Relaxed structures from a DFT study of O on As's site at the Ga core of the 30° Shockley partial in GaAs (F-43m)

They can include metastable forms and reference structures, such as a clean host or a free molecule. Learned potentials proposed many of the starting structures, and made any amorphous part.

The defect in the dipole's cell (As287Ga288O, charge +1), relaxed in r2SCAN:
576
Lattice="21.4436 -19.6645 0.9696 20.3312 19.6645 -0.8532 0 0 16.0337" pbc="T T T"
As 12.493 9.41 -0.36
Ga 28.719 10.219 -0.291
As 17.195 6.133 -0.181
Ga 26.444 6.944 -0.192
As 19.488 9.394 -0.161
As 26.422 9.391 -0.204
Ga 14.827 10.223 -0.237
Ga 21.803 10.208 -0.154
As 14.85 12.688 -0.215
As 21.918 2.849 -0.068
Ga 17.264 3.682 -0.115
Ga 24.221 3.672 -0.095
As 24.146 6.122 -0.145
Ga 19.515 6.942 -0.147
As 21.805 12.662 -0.122
Ga 17.185 13.489 -0.135
Ga 24.113 13.478 -0.149
As 17.247 15.945 -0.055
As 24.137 15.932 -0.077
Ga 22.03 0.397 0.05
Ga 19.578 16.779 -0.024
As 12.971 -0.458 0.141
Ga 15.217 0.413 0.054
Ga 30.824 3.911 0.081
Ga 26.868 -2.859 0.239
Ga 12.99 -2.919 0.285
As 29.297 -6.93 0.403
As 31.65 -3.574 0.399
Ga 10.731 -6.306 0.466
Ga 31.623 -6.062 0.494
As 10.759 -3.898 0.474
As 8.394 -7.012 0.594
Ga 6.1 -2.902 0.719
Ga 34.003 -2.816 0.864
As 6.139 -0.428 0.857
Ga 3.9 0.442 0.962
As 41.215 -0.421 1.092
Ga 38.924 0.411 1.149
As 4.214 2.884 1.195
As 34.158 -0.375 1.28
Ga 6.577 3.687 1.263
As 6.633 6.145 1.365
Ga 34.499 3.763 1.465
As 34.524 6.194 1.532
Ga 8.979 6.93 1.555
Ga 11.326 10.255 1.617
As 11.429 2.809 1.683
As 32.219 2.955 1.71
As 13.689 6.132 1.723
Ga 29.878 7.024 1.718
As 29.888 9.452 1.7
As 9.583 -0.623 1.763
Ga 13.746 3.675 1.8
As 27.603 6.143 1.81
Ga 16.017 6.948 1.807
As 15.999 9.406 1.783
As 22.959 9.389 1.847
Ga 18.325 10.213 1.84
Ga 25.266 10.205 1.811
As 25.262 12.654 1.837
As 25.347 2.849 1.933
As 18.437 2.856 1.914
Ga 20.748 3.67 1.926
Ga 27.619 3.693 1.919
As 20.678 6.122 1.867
Ga 22.987 6.937 1.862
As 18.339 12.669 1.872
Ga 20.659 13.487 1.893
As 30.023 -0.425 1.976
Ga 25.519 0.397 2.023
As 20.708 15.943 1.972
Ga 23.024 16.774 1.956
Ga 20.998 -15.959 2.143
As 16.281 -0.417 2.114
As 23.22 -0.424 2.054
Ga 11.767 0.395 2.075
Ga 18.579 0.407 2.072
As 18.666 -16.787 2.151
As 21.091 -13.506 2.236
As 21.046 -3.688 2.19
Ga 16.412 -2.87 2.215
Ga 23.359 -2.875 2.194
Ga 16.5 -12.667 2.301
Ga 23.417 -12.688 2.252
As 16.501 -10.22 2.326
As 23.443 -10.232 2.284
Ga 18.811 -9.406 2.284
Ga 25.77 -9.418 2.33
As 18.79 -6.955 2.27
As 25.765 -6.961 2.306
Ga 14.159 -6.161 2.346
Ga 21.103 -6.14 2.255
As 14.119 -3.707 2.304
As 28.049 -3.685 2.29
Ga 30.371 -2.84 2.33
Ga 28.09 -6.141 2.38
Ga 9.558 -3.011 2.406
Ga 32.159 0.597 2.398
As 30.447 -10.257 2.483
Ga 11.881 -9.444 2.461
As 11.864 -7.002 2.49
As 32.792 -6.932 2.535
Ga 7.233 -6.202 2.614
As 7.252 -3.759 2.668
Ga 7.492 0.412 2.745
Ga 35.136 -6.154 2.755
As 35.195 -3.697 2.84
Ga 37.549 -2.894 2.933
As 2.829 -0.425 2.971
Ga 0.543 0.42 3.027
As 37.79 -0.44 3.139
Ga 35.509 0.358 3.234
As 7.792 2.826 3.256
As 35.609 2.851 3.419
Ga 10.168 3.586 3.607
As 10.161 6.072 3.593
Ga 33.377 6.997 3.559
As 12.492 9.406 3.65
Ga 31.063 3.845 3.721
As 31.05 6.259 3.692
Ga 12.491 6.931 3.7
Ga 28.728 10.234 3.73
As 14.933 2.855 3.849
As 17.191 6.127 3.83
Ga 26.45 6.958 3.824
As 19.49 9.393 3.848
As 26.427 9.405 3.807
Ga 14.825 10.218 3.777
As 14.847 12.68 3.804
As 21.91 2.85 3.948
As 28.83 2.855 3.868
Ga 17.261 3.673 3.901
Ga 24.202 3.674 3.937
As 24.152 6.126 3.867
Ga 19.513 6.938 3.866
Ga 21.807 10.209 3.857
As 21.816 12.666 3.886
Ga 17.179 13.485 3.88
Ga 24.13 13.486 3.861
As 24.181 15.945 3.929
Ga 28.903 0.371 4.003
As 17.236 15.94 3.969
Ga 19.564 16.772 3.992
As 22.158 -16.781 4.143
As 19.77 -0.419 4.068
As 26.622 -0.429 4.072
Ga 15.062 0.41 4.089
Ga 22.064 0.4 4.052
Ga 17.572 -15.965 4.204
Ga 24.495 -15.954 4.168
As 17.581 -3.691 4.216
As 24.53 -3.696 4.223
Ga 19.882 -2.871 4.186
As 12.736 -0.436 4.197
As 17.637 -13.507 4.285
As 24.576 -13.499 4.259
Ga 19.947 -12.683 4.253
Ga 26.91 -12.687 4.327
As 19.964 -10.228 4.285
As 26.946 -10.226 4.349
Ga 15.353 -9.41 4.345
Ga 22.281 -9.412 4.285
As 15.33 -6.963 4.336
As 22.265 -6.958 4.269
Ga 17.635 -6.142 4.276
Ga 24.586 -6.149 4.296
Ga 12.944 -2.885 4.297
Ga 26.847 -2.875 4.26
As 13.051 -10.237 4.433
As 29.297 -6.937 4.41
As 31.66 -3.589 4.405
Ga 29.282 -9.411 4.46
Ga 10.674 -6.143 4.484
Ga 31.628 -6.073 4.503
As 10.64 -3.664 4.498
As 8.384 -6.988 4.606
Ga 6.17 -2.908 4.723
Ga 34.042 -2.854 4.848
As 6.414 -0.442 4.816
Ga 4.087 0.415 4.933
Ga 32.256 0.634 4.879
As 41.154 -0.428 5.122
Ga 38.868 0.411 5.192
As 4.235 2.873 5.189
As 34.385 -0.438 5.266
Ga 6.588 3.676 5.254
Ga 34.515 3.759 5.444
As 6.641 6.137 5.362
As 34.538 6.195 5.531
As 32.239 2.965 5.635
Ga 8.983 6.928 5.557
Ga 11.326 10.253 5.626
As 11.385 2.785 5.714
As 13.676 6.115 5.736
Ga 29.893 7.017 5.719
As 29.891 9.448 5.717
Ga 13.724 3.651 5.817
As 27.615 6.14 5.812
Ga 16.008 6.937 5.818
As 15.995 9.397 5.794
Ga 18.323 10.206 5.848
Ga 25.268 10.198 5.827
As 18.447 2.858 5.927
As 25.375 2.852 5.937
Ga 20.76 3.67 5.949
Ga 27.662 3.686 5.858
As 20.684 6.122 5.879
Ga 22.994 6.934 5.875
As 22.961 9.386 5.859
As 25.258 12.646 5.855
As 18.342 12.662 5.879
Ga 20.662 13.485 5.898
As 30.244 -0.357 5.963
Ga 18.601 0.408 6.048
As 20.718 15.941 5.972
Ga 23.033 16.78 5.951
As 16.308 -0.42 6.063
As 23.195 -0.425 6.085
Ga 25.483 0.398 6.064
As 18.716 -16.789 6.191
Ga 21.031 -15.956 6.168
As 21.099 -13.501 6.25
As 21.042 -3.688 6.207
Ga 16.416 -2.872 6.21
Ga 23.353 -2.876 6.208
Ga 16.508 -12.662 6.305
Ga 23.419 -12.677 6.264
As 16.506 -10.215 6.34
As 23.449 -10.222 6.293
Ga 18.815 -9.402 6.296
Ga 25.776 -9.409 6.341
As 18.79 -6.951 6.285
As 25.775 -6.95 6.315
Ga 14.165 -6.159 6.342
Ga 21.102 -6.14 6.268
As 14.123 -3.708 6.283
As 28.075 -3.664 6.293
Ga 30.4 -2.794 6.324
Ga 11.627 0.384 6.271
Ga 11.878 -9.439 6.438
As 11.868 -7.001 6.434
Ga 28.104 -6.126 6.386
As 30.448 -10.26 6.49
As 32.789 -6.935 6.548
Ga 7.231 -6.222 6.644
Ga 9.525 -3.01 6.624
As 7.228 -3.78 6.718
Ga 35.13 -6.153 6.774
As 35.178 -3.694 6.871
As 2.871 -0.418 6.911
Ga 7.349 0.433 6.946
Ga 37.529 -2.885 6.952
Ga 0.582 0.42 6.985
As 37.713 -0.424 7.192
As 9.516 -0.616 7.254
Ga 35.423 0.439 7.317
As 7.752 2.854 7.283
As 35.619 2.897 7.424
Ga 10.145 3.605 7.629
Ga 31.076 3.757 7.644
As 10.151 6.084 7.605
Ga 33.38 7.001 7.556
As 31.075 6.195 7.676
Ga 12.486 6.936 7.71
As 12.491 9.411 7.66
As 17.195 6.133 7.838
Ga 26.465 6.933 7.831
As 26.431 9.382 7.82
Ga 14.826 10.219 7.787
Ga 28.733 10.2 7.752
As 14.851 12.682 7.815
Ga 29.007 0.437 7.931
As 14.95 2.852 7.855
As 28.826 2.883 7.857
Ga 17.263 3.682 7.906
As 24.161 6.119 7.881
Ga 19.515 6.942 7.873
As 19.487 9.395 7.857
Ga 21.803 10.208 7.865
As 21.805 12.662 7.897
Ga 17.186 13.485 7.884
Ga 24.113 13.478 7.87
As 24.137 15.932 7.942
As 26.709 -0.411 8.045
As 21.94 2.852 7.967
Ga 24.253 3.668 7.956
As 17.252 15.94 7.966
Ga 19.582 16.776 7.995
As 19.734 -0.414 8.089
Ga 15.217 0.413 8.072
Ga 22.038 0.4 8.077
As 22.185 -16.784 8.158
Ga 17.593 -15.956 8.217
Ga 24.516 -15.956 8.174
As 17.567 -3.683 8.228
As 24.545 -3.684 8.229
Ga 19.873 -2.865 8.198
As 12.971 -0.458 8.159
As 17.642 -13.5 8.294
As 24.583 -13.501 8.262
Ga 19.952 -12.679 8.264
Ga 26.918 -12.696 8.331
As 19.971 -10.224 8.294
Ga 22.287 -9.407 8.296
As 15.317 -6.956 8.348
As 22.274 -6.953 8.278
Ga 17.625 -6.136 8.287
Ga 24.595 -6.14 8.303
Ga 12.99 -2.919 8.303
Ga 26.864 -2.861 8.259
As 13.033 -10.217 8.439
As 26.949 -10.231 8.356
Ga 15.343 -9.406 8.352
As 29.293 -6.938 8.419
As 31.643 -3.589 8.412
Ga 29.282 -9.413 8.468
Ga 10.731 -6.306 8.485
Ga 31.621 -6.072 8.513
As 10.759 -3.898 8.492
As 8.399 -7.026 8.622
Ga 6.101 -2.903 8.738
Ga 34 -2.821 8.866
As 6.139 -0.428 8.875
Ga 3.901 0.442 8.981
As 41.227 -0.425 9.11
Ga 38.94 0.409 9.165
As 4.214 2.885 9.215
As 34.178 -0.378 9.279
Ga 6.577 3.688 9.281
As 6.633 6.146 9.384
Ga 34.524 3.751 9.45
As 34.534 6.192 9.536
As 32.226 3.017 9.62
Ga 8.979 6.932 9.574
Ga 11.326 10.26 9.637
As 11.426 2.809 9.699
As 13.688 6.132 9.74
Ga 29.937 6.938 9.728
As 29.909 9.392 9.733
As 9.583 -0.623 9.78
Ga 13.742 3.675 9.816
As 27.639 6.126 9.829
Ga 16.016 6.947 9.826
As 15.999 9.404 9.804
Ga 25.268 10.203 9.827
As 18.439 2.857 9.933
Ga 20.752 3.67 9.946
Ga 27.767 3.677 9.925
As 20.681 6.122 9.885
Ga 22.991 6.937 9.878
As 22.961 9.389 9.865
Ga 18.324 10.214 9.858
As 18.339 12.67 9.892
As 25.263 12.653 9.854
Ga 20.658 13.488 9.911
As 30.051 -0.407 9.994
Ga 25.547 0.403 10.048
As 25.45 2.857 9.966
As 20.709 15.943 9.992
Ga 23.024 16.775 9.974
As 16.281 -0.416 10.132
As 23.241 -0.415 10.078
Ga 11.766 0.395 10.091
Ga 18.58 0.408 10.091
As 18.723 -16.792 10.204
Ga 21.037 -15.958 10.181
As 21.053 -3.682 10.21
Ga 16.413 -2.869 10.234
Ga 23.367 -2.867 10.215
As 21.101 -13.503 10.259
Ga 16.503 -12.663 10.309
Ga 23.423 -12.684 10.273
As 16.507 -10.216 10.342
As 23.448 -10.227 10.303
Ga 18.816 -9.402 10.3
Ga 25.774 -9.413 10.348
As 25.769 -6.955 10.324
As 18.795 -6.95 10.288
Ga 21.108 -6.135 10.273
As 14.12 -3.707 10.323
As 28.056 -3.676 10.305
Ga 30.377 -2.824 10.338
Ga 32.178 0.683 10.283
Ga 14.159 -6.16 10.365
Ga 28.094 -6.133 10.395
Ga 9.558 -3.012 10.423
As 30.447 -10.254 10.502
Ga 11.877 -9.441 10.476
As 11.863 -7.001 10.509
As 32.791 -6.925 10.557
Ga 7.235 -6.204 10.633
As 7.253 -3.76 10.686
Ga 35.131 -6.137 10.778
Ga 7.493 0.414 10.762
As 35.182 -3.673 10.865
Ga 37.546 -2.896 10.948
As 2.83 -0.424 10.99
Ga 0.546 0.42 11.048
As 37.801 -0.445 11.151
Ga 35.527 0.358 11.234
As 7.793 2.828 11.274
As 35.611 2.84 11.412
Ga 10.168 3.587 11.625
As 10.162 6.073 11.611
Ga 33.39 7.009 11.56
As 31.108 6.172 11.746
Ga 12.491 6.933 11.717
As 12.493 9.409 11.667
Ga 28.738 10.219 11.733
Ga 31.309 3.735 11.772
As 17.189 6.126 11.846
Ga 26.458 6.953 11.819
As 26.433 9.401 11.819
Ga 14.824 10.224 11.795
As 14.845 12.689 11.822
As 14.929 2.854 11.864
As 28.984 2.861 11.937
Ga 17.255 3.672 11.915
Ga 24.232 3.67 11.933
As 24.159 6.123 11.878
Ga 19.511 6.939 11.88
As 19.489 9.394 11.864
Ga 21.805 10.211 11.871
As 21.816 12.667 11.902
Ga 17.178 13.489 11.898
Ga 24.129 13.488 11.875
As 24.181 15.946 11.946
Ga 28.962 0.386 12.048
As 21.929 2.852 11.958
As 17.232 15.945 11.988
Ga 19.56 16.775 12.009
As 19.773 -0.418 12.084
As 26.668 -0.413 12.093
Ga 15.059 0.41 12.105
Ga 22.068 0.401 12.065
As 22.174 -16.782 12.181
Ga 17.574 -15.962 12.226
Ga 24.506 -15.952 12.196
As 17.582 -3.691 12.234
As 24.545 -3.685 12.242
Ga 19.884 -2.87 12.203
As 12.734 -0.437 12.214
As 17.631 -13.509 12.299
As 24.58 -13.496 12.28
Ga 19.945 -12.683 12.272
Ga 26.914 -12.682 12.347
As 19.963 -10.228 12.303
Ga 22.282 -9.408 12.304
As 22.271 -6.954 12.287
Ga 17.635 -6.143 12.294
Ga 24.593 -6.139 12.314
Ga 12.943 -2.886 12.315
Ga 26.866 -2.858 12.281
As 13.055 -10.232 12.445
As 26.95 -10.219 12.367
Ga 15.356 -9.412 12.359
As 15.332 -6.966 12.354
As 29.3 -6.924 12.427
As 31.652 -3.564 12.42
Ga 29.284 -9.401 12.479
Ga 10.673 -6.144 12.501
Ga 31.627 -6.056 12.524
As 10.639 -3.665 12.515
As 8.387 -6.998 12.62
Ga 6.17 -2.904 12.738
Ga 32.341 0.943 12.747
As 6.415 -0.439 12.833
Ga 34.009 -2.791 12.858
Ga 4.088 0.416 12.952
As 41.147 -0.424 13.141
O 32.501 2.927 13.092
Ga 38.859 0.413 13.211
As 4.243 2.873 13.213
As 34.348 -0.351 13.274
Ga 34.288 3.626 13.344
Ga 6.593 3.677 13.274
As 6.645 6.139 13.38
As 34.464 6.096 13.53
Ga 8.985 6.932 13.574
Ga 11.327 10.26 13.643
As 11.386 2.785 13.73
Ga 29.883 6.999 13.7
As 29.894 9.433 13.727
Ga 13.724 3.651 13.833
Ga 27.68 3.704 13.838
As 13.676 6.115 13.752
As 27.606 6.147 13.825
Ga 16.008 6.938 13.833
As 15.996 9.397 13.808
Ga 25.265 10.199 13.833
As 18.443 2.856 13.936
As 25.392 2.853 13.941
Ga 20.754 3.67 13.948
As 20.681 6.122 13.89
Ga 22.99 6.937 13.879
As 22.958 9.387 13.871
Ga 18.323 10.208 13.864
As 25.257 12.647 13.868
As 18.342 12.664 13.895
Ga 20.661 13.487 13.914
As 30.371 -0.203 14
As 20.716 15.943 13.989
Ga 23.032 16.781 13.967
As 16.306 -0.422 14.078
As 23.2 -0.425 14.097
Ga 18.598 0.407 14.061
Ga 25.49 0.397 14.069
As 18.695 -16.788 14.218
Ga 21.02 -15.953 14.195
As 21.041 -3.694 14.223
Ga 16.414 -2.874 14.226
Ga 23.354 -2.877 14.224
As 21.097 -13.499 14.268
Ga 16.459 -12.727 14.317
Ga 23.421 -12.671 14.282
As 23.454 -10.214 14.311
Ga 18.793 -9.429 14.312
As 18.78 -6.971 14.301
As 25.793 -6.928 14.332
Ga 21.095 -6.149 14.285
As 14.122 -3.711 14.299
As 28.121 -3.607 14.312
Ga 30.457 -2.688 14.346
Ga 11.627 0.384 14.288
As 16.478 -10.262 14.354
Ga 11.879 -9.445 14.449
Ga 25.784 -9.393 14.359
Ga 14.164 -6.163 14.358
Ga 28.127 -6.086 14.404
As 30.45 -10.255 14.507
As 11.867 -7.006 14.45
As 32.789 -6.925 14.563
Ga 7.228 -6.216 14.649
Ga 9.524 -3.01 14.64
As 7.226 -3.776 14.731
Ga 35.125 -6.126 14.783
As 35.161 -3.657 14.875
As 2.867 -0.417 14.928
Ga 37.519 -2.874 14.967
Ga 0.576 0.42 15.002
Ga 7.351 0.434 14.962
As 37.693 -0.414 15.211
As 9.517 -0.616 15.271
Ga 35.396 0.437 15.348
As 7.756 2.854 15.302
As 35.451 2.896 15.393
Ga 10.148 3.605 15.647
As 10.154 6.084 15.621
Ga 33.399 6.984 15.569
As 31.062 6.247 15.697
Ga 12.488 6.936 15.726
Ga 29.007 0.417 15.946
As 14.95 2.852 15.87
As 28.715 2.864 15.898
As 19.728 -0.418 16.101
As 26.701 -0.408 16.059
As 22.18 -16.784 16.176
Ga 17.482 -15.963 16.198
Ga 24.513 -15.954 16.192
As 17.563 -3.69 16.243
As 24.547 -3.684 16.245
Ga 19.868 -2.87 16.212
As 17.614 -13.513 16.309
As 24.583 -13.499 16.278
Ga 19.935 -12.689 16.276
Ga 26.919 -12.694 16.347
As 19.96 -10.233 16.31
Ga 22.28 -9.412 16.31
As 22.272 -6.957 16.293
Ga 17.62 -6.144 16.302
Ga 24.594 -6.14 16.318
As 26.951 -10.228 16.372
Ga 15.338 -9.419 16.366
As 15.313 -6.967 16.362
As 13.027 -10.232 16.452
Ga 29.283 -9.407 16.483
